Relaxed point defects in Sc2SeS2 (Fddd)

Each is one defect in a periodic cell, named by the atoms that it adds and removes. Nearby atoms may have rearranged, and its site needn't be the most stable one. Unless it was free, the lattice is the bulk crystal's, which may come from another functional.

One S vacancy (S23Sc24Se12), relaxed in r2SCAN:
59
Lattice="10.8078 0 0 -5.4039 11.1312 0 10.8078 -11.1312 11.145" pbc="T T T"
Sc 1.307 0.893 0.91
Sc 1.352 8.341 0.87
S 9.562 0.884 0.991
S 3.916 1.009 0.982
S 4.257 4.582 0.978
S -1.49 4.708 1.013
S -1.224 8.281 1
S 3.932 8.401 0.998
Sc 6.795 4.883 1.082
Sc 4.066 -0.921 2.714
Se 6.758 -0.84 2.738
Se 6.771 2.78 2.718
Se 12.164 -0.981 2.787
Sc 9.456 -0.912 2.825
Se 1.359 2.842 2.796
Sc 9.47 2.787 2.759
Se 1.368 6.449 2.788
Sc 4.027 6.522 2.751
Sc 4.064 2.794 2.853
Sc -1.297 6.505 2.875
Se 6.775 6.638 2.907
S 9.352 -2.812 4.572
S 4.204 -2.714 4.568
Sc 6.781 -2.704 4.643
S 3.941 0.873 4.568
S 9.595 0.983 4.591
S 9.352 4.57 4.614
S 4.19 4.704 4.577
Sc 12.174 0.93 4.656
Sc 6.775 4.608 4.735
Sc 9.495 -4.609 6.417
Sc 4.08 -0.95 6.423
S 6.886 -4.511 6.493
S 12.282 -0.991 6.472
Sc 9.466 2.755 6.483
S 12.065 -4.72 6.573
S 6.652 -0.964 6.575
S 6.885 2.815 6.581
S 12.052 2.664 6.67
Sc 17.59 -6.328 8.05
Sc 12.157 0.656 8.235
Se 9.418 -6.555 8.333
Sc 12.179 -2.863 8.317
Sc 6.717 0.906 8.307
Sc 12.123 -6.5 8.398
Se 14.927 -6.517 8.446
Se 14.882 -2.848 8.352
Sc 6.761 -2.746 8.427
Se 9.468 -2.744 8.36
Se 3.997 0.961 8.359
Se 9.479 0.921 8.483
S 17.683 -4.803 10.092
S 12.272 -0.998 10.128
S 12.13 -8.402 10.166
S 12.036 -4.619 10.157
S 6.623 -0.883 10.162
Sc 9.456 -4.642 10.265
Sc 14.853 -0.948 10.27
Sc 14.554 -8.334 10.354
